Relaxed structures: R-3m NaTlO2(10-14) on P42/mnm TiO2(100)

3 cells of NaTlO2(10-14) on 5 of TiO2(100), with [3-2-1-1] along [012]; the film is strained by +2.6% and −1.4% in the plane and −0.2% along its normal. The learned potential PET-MAD placed the film on the substrate, for up to three pairs of terminations. DFT then relaxed up to 6 Å on each side of the interface, with the rest of the substrate held and the rest of the film rigid, and the same atoms of each slab alone.

The interface (30 Na, 140 O, 40 Ti and 30 Tl atoms), relaxed in r2SCAN+rVV10:
240
Lattice="-5.9148 4.5875 0 -2.9574 -9.175 0 0 0 56" pbc="T T F"
O -2.959 -7.46 7.16
O -5.917 -2.873 7.16
O -2.959 -2.873 7.16
O -5.917 1.715 7.16
O -2.959 1.715 7.16
Ti -4.44 -6.964 8.135
Ti -7.397 -2.377 8.135
Ti -4.44 -2.376 8.135
Ti -1.482 -2.377 8.135
Ti -4.44 2.211 8.135
O -5.912 -5.762 8.917
O -2.955 -5.762 8.917
O -5.912 -1.175 8.917
O -2.955 -1.175 8.917
O -5.912 3.413 8.917
O -7.393 -3.583 9.503
O -4.435 -3.583 9.503
O -1.478 -3.583 9.503
O -4.435 1.005 9.503
O -1.478 1.005 9.503
Ti -5.925 -4.62 10.377
Ti -2.967 -4.62 10.377
Ti -5.925 -0.033 10.377
Ti -2.967 -0.033 10.377
Ti -5.925 4.555 10.377
O -7.394 -5.435 11.272
O -4.437 -5.435 11.272
O -7.394 -0.848 11.272
O -4.437 -0.848 11.272
O -1.479 -0.848 11.272
O -2.957 -7.725 11.786
O -5.914 -3.138 11.786
O -2.957 -3.138 11.786
O -5.914 1.45 11.786
O -2.957 1.45 11.786
Ti -4.436 -6.881 12.69
Ti -7.394 -2.294 12.69
Ti -4.436 -2.294 12.69
Ti -1.479 -2.294 12.69
Ti -4.436 2.294 12.69
O -5.915 -5.983 13.588
O -2.957 -5.983 13.588
O -5.915 -1.396 13.588
O -2.957 -1.396 13.588
O -5.915 3.192 13.588
O -7.393 -3.69 14.086
O -4.436 -3.689 14.086
O -1.479 -3.689 14.086
O -4.436 0.898 14.086
O -1.479 0.898 14.086
Ti -5.915 -4.588 14.984
Ti -2.957 -4.588 14.984
Ti -5.915 0 14.984
Ti -2.957 0 14.984
Ti 0 0 14.984
O -7.393 -5.485 15.882
O -4.436 -5.485 15.882
O -7.393 -0.898 15.882
O -4.436 -0.898 15.882
O -1.479 -0.898 15.882
O -2.957 -7.779 16.38
O -5.915 -3.192 16.38
O -2.957 -3.192 16.38
O -5.915 1.396 16.38
O -2.957 1.396 16.38
Ti -4.436 -6.881 17.278
Ti -7.394 -2.294 17.278
Ti -4.436 -2.294 17.278
Ti -1.479 -2.294 17.278
Ti -4.436 2.294 17.278
O -5.915 -5.983 18.176
O -2.957 -5.983 18.176
O -5.915 -1.396 18.176
O -2.957 -1.396 18.176
O -5.915 3.192 18.176
O -7.393 -3.69 18.674
O -4.436 -3.689 18.674
O -1.479 -3.689 18.674
O -4.436 0.898 18.674
O -1.479 0.898 18.674
Ti -5.915 -4.588 19.572
Ti -2.957 -4.588 19.572
Ti -5.915 0 19.572
Ti -2.957 0 19.572
Ti 0 0 19.572
O -4.429 -5.459 20.445
O -7.395 -5.456 20.459
O -7.393 -0.879 20.477
O -4.44 -0.881 20.479
O -1.485 -0.871 20.452
O -2.942 -7.777 21.002
O -5.914 -3.191 21.03
O -2.985 -3.17 20.994
O -5.893 1.425 20.963
O -2.966 1.419 20.994
Ti -1.428 -2.357 21.788
Ti -4.504 -6.843 21.944
Ti -7.434 -2.372 21.863
Ti -4.441 -2.316 21.887
Ti -4.346 2.361 21.928
O -5.902 -5.883 22.716
O -2.952 -5.878 22.725
O -2.948 -1.294 22.743
O -5.928 3.297 22.719
O -5.935 -1.314 22.757
O -1.458 -3.493 23.25
O -1.488 1.064 23.311
O -4.425 -3.44 23.421
O -4.445 1.095 23.365
O -7.435 -3.452 23.453
Ti -2.982 -4.627 24.044
Ti -5.932 -0.06 24.059
Ti -2.964 -0.072 24.058
Ti -5.855 4.482 24.084
Ti -5.895 -4.298 24.615
O -7.396 -5.362 25.04
O -4.315 -5.229 25.144
O -4.459 -0.633 25.088
O -7.407 -0.383 25.142
O -1.489 -0.492 25.161
O -5.941 -3.365 26.129
Na -6.319 -6.372 27.178
Na -3.038 -4.827 27.215
Tl -4.69 -1.564 27.374
Tl -7.749 -3.219 27.54
O -2.706 -2.315 27.475
Na -6.243 1.5 27.534
O -3.95 -7.14 27.591
Tl -1.745 -0.203 27.552
O -3.879 0.576 27.625
O -6.792 -1.162 27.688
O -5.509 3.896 27.658
O -7.684 -3.099 29.831
O -4.758 -1.572 29.824
Tl -3.997 -7.009 29.887
O -3.195 -4.84 29.939
Na -2.549 -2.438 29.889
Tl -6.908 -0.925 29.937
O -1.815 -0.013 29.877
Tl -3.979 0.634 29.9
O -6.152 -6.312 29.969
Na -5.446 -3.929 30.025
O -6.167 1.288 29.951
Na -5.452 3.713 29.958
O -4.034 -6.906 32.205
O -6.991 -0.789 32.205
O -4.034 0.74 32.205
Tl -6.207 -6.236 32.265
Tl -3.25 -4.707 32.265
O -5.423 -4.037 32.327
Na -7.688 -3.178 32.266
O -2.466 -2.508 32.327
Na -4.73 -1.649 32.266
Na -1.773 -0.12 32.266
Tl -6.207 1.41 32.265
O -5.423 3.609 32.327
Na -4.003 -6.976 34.626
O -6.264 -6.116 34.565
O -3.307 -4.587 34.565
Tl -5.48 -3.917 34.625
Tl -2.522 -2.388 34.625
Na -6.96 -0.859 34.626
Na -4.003 0.67 34.626
O -6.264 1.53 34.565
Tl -5.48 3.729 34.625
O -7.654 -3.247 34.687
O -4.696 -1.718 34.687
O -1.739 -0.189 34.687
O -5.537 -3.797 36.925
O -2.579 -2.268 36.925
O -5.537 3.849 36.925
O -3.969 -7.045 37.047
Na -6.233 -6.186 36.986
Na -3.276 -4.657 36.986
Tl -7.71 -3.127 36.985
Tl -4.753 -1.598 36.985
O -6.927 -0.928 37.047
Tl -1.795 -0.069 36.985
O -3.969 0.601 37.047
Na -6.233 1.46 36.986
Tl -4.026 -6.925 39.345
Na -5.506 -3.867 39.345
O -7.767 -3.008 39.284
Na -2.549 -2.338 39.345
O -4.81 -1.478 39.284
Tl -6.983 -0.808 39.345
O -1.852 0.051 39.284
Tl -4.026 0.721 39.345
Na -5.506 3.779 39.345
O -6.199 -6.255 39.407
O -3.242 -4.726 39.407
O -6.199 1.391 39.407
O -4.082 -6.805 41.644
O -7.04 -0.688 41.644
O -4.082 0.841 41.644
Tl -6.256 -6.135 41.704
Tl -3.299 -4.606 41.704
Na -7.736 -3.077 41.705
Na -4.779 -1.548 41.705
Na -1.822 -0.019 41.705
Tl -6.256 1.511 41.704
O -5.472 -3.936 41.766
O -2.515 -2.407 41.766
O -5.472 3.71 41.766
O -6.313 -6.015 44.004
O -3.355 -4.486 44.004
O -6.313 1.631 44.004
Na -4.052 -6.875 44.065
Tl -5.529 -3.816 44.064
O -7.703 -3.146 44.126
Tl -2.571 -2.287 44.064
O -4.745 -1.617 44.126
Na -7.009 -0.758 44.065
O -1.788 -0.088 44.126
Na -4.052 0.771 44.065
Tl -5.529 3.83 44.064
O -4.016 -6.964 46.442
Na -6.272 -6.095 46.398
Na -3.315 -4.566 46.398
O -5.586 -3.697 46.377
Tl -7.761 -3.026 46.425
O -2.629 -2.168 46.377
Tl -4.804 -1.497 46.425
O -6.974 -0.847 46.442
Tl -1.847 0.033 46.425
O -4.016 0.682 46.442
Na -6.272 1.551 46.398
O -5.586 3.949 46.377
O -7.912 -2.901 48.749
O -4.955 -1.372 48.749
O -1.997 0.157 48.749
Tl -4.08 -6.77 48.755
O -6.145 -6.189 48.847
O -3.187 -4.66 48.847
Na -5.525 -3.821 48.819
Na -2.567 -2.291 48.819
Tl -7.037 -0.653 48.755
Tl -4.08 0.876 48.755
O -6.145 1.457 48.847
Na -5.525 3.825 48.819

The strained slab of R-3m NaTlO2(10-14) alone (30 Na, 60 O and 30 Tl atoms), relaxed in r2SCAN+rVV10:
120
Lattice="-5.9148 4.5875 0 -2.9574 -9.175 0 0 0 34.56" pbc="T T F"
Na -6.226 -6.241 6.626
Na -3.269 -4.711 6.628
O -5.624 -3.87 6.599
O -2.667 -2.341 6.599
Na -6.229 1.405 6.626
O -5.624 3.776 6.598
O -3.814 -7.14 6.692
Tl -7.671 -3.282 6.691
Tl -4.714 -1.753 6.691
O -6.771 -1.023 6.692
Tl -1.756 -0.224 6.691
O -3.814 0.506 6.692
Tl -3.981 -7.027 9.022
Na -5.478 -3.961 9.041
O -7.73 -3.084 8.995
Na -2.52 -2.432 9.041
O -4.773 -1.556 8.995
Tl -6.939 -0.91 9.022
O -1.815 -0.026 8.995
Tl -3.981 0.619 9.022
Na -5.478 3.685 9.041
O -6.155 -6.358 9.063
O -3.197 -4.829 9.063
O -6.155 1.288 9.063
O -4.042 -6.908 11.321
O -6.999 -0.791 11.321
O -4.042 0.738 11.321
Tl -6.215 -6.238 11.381
Tl -3.258 -4.709 11.381
O -5.431 -4.039 11.443
Na -7.696 -3.18 11.382
O -2.474 -2.51 11.443
Na -4.738 -1.651 11.382
Na -1.781 -0.121 11.382
Tl -6.215 1.408 11.381
O -5.431 3.607 11.443
Na -4.011 -6.978 13.741
O -6.272 -6.118 13.681
O -3.314 -4.589 13.681
Tl -5.488 -3.919 13.741
Tl -2.53 -2.39 13.741
Na -6.968 -0.861 13.741
Na -4.011 0.668 13.741
O -6.272 1.528 13.681
Tl -5.488 3.727 13.741
O -7.662 -3.249 13.803
O -4.704 -1.72 13.803
O -1.747 -0.191 13.803
O -5.545 -3.799 16.04
O -2.587 -2.27 16.04
O -5.545 3.847 16.04
Na -6.241 -6.188 16.101
Na -3.284 -4.659 16.101
Tl -7.718 -3.129 16.101
Tl -4.761 -1.6 16.101
Tl -1.803 -0.071 16.101
Na -6.241 1.458 16.101
O -3.977 -7.047 16.162
O -6.934 -0.93 16.162
O -3.977 0.599 16.162
O -7.775 -3.009 18.4
O -4.817 -1.48 18.4
O -1.86 0.049 18.4
Tl -4.034 -6.927 18.46
O -6.207 -6.257 18.522
O -3.25 -4.728 18.522
Na -5.514 -3.869 18.461
Na -2.557 -2.34 18.461
Tl -6.991 -0.81 18.46
Tl -4.034 0.719 18.46
O -6.207 1.389 18.522
Na -5.514 3.777 18.461
O -4.09 -6.807 20.76
Tl -6.264 -6.137 20.82
Tl -3.306 -4.608 20.82
Na -7.744 -3.079 20.821
Na -4.787 -1.55 20.821
O -7.048 -0.69 20.76
Na -1.829 -0.021 20.821
O -4.09 0.839 20.76
Tl -6.264 1.509 20.82
O -5.48 -3.938 20.882
O -2.523 -2.409 20.882
O -5.48 3.708 20.882
O -6.321 -6.017 23.12
O -3.363 -4.488 23.12
O -6.321 1.629 23.12
Na -4.06 -6.877 23.18
Tl -5.537 -3.818 23.18
O -7.71 -3.148 23.242
Tl -2.579 -2.289 23.18
O -4.753 -1.619 23.242
Na -7.017 -0.76 23.18
O -1.796 -0.09 23.242
Na -4.06 0.769 23.18
Tl -5.537 3.828 23.18
Na -6.28 -6.097 25.514
Na -3.322 -4.568 25.514
O -5.594 -3.699 25.493
Tl -7.769 -3.028 25.541
O -2.637 -2.17 25.493
Tl -4.812 -1.498 25.541
Tl -1.855 0.031 25.541
Na -6.28 1.549 25.514
O -5.594 3.947 25.493
O -4.024 -6.966 25.557
O -6.981 -0.849 25.557
O -4.024 0.68 25.557
Tl -4.088 -6.772 27.871
Na -5.533 -3.822 27.935
O -7.92 -2.903 27.865
Na -2.575 -2.293 27.935
O -4.963 -1.374 27.865
Tl -7.045 -0.655 27.871
O -2.005 0.155 27.865
Tl -4.088 0.874 27.871
Na -5.533 3.823 27.935
O -6.153 -6.191 27.962
O -3.195 -4.662 27.962
O -6.153 1.455 27.962
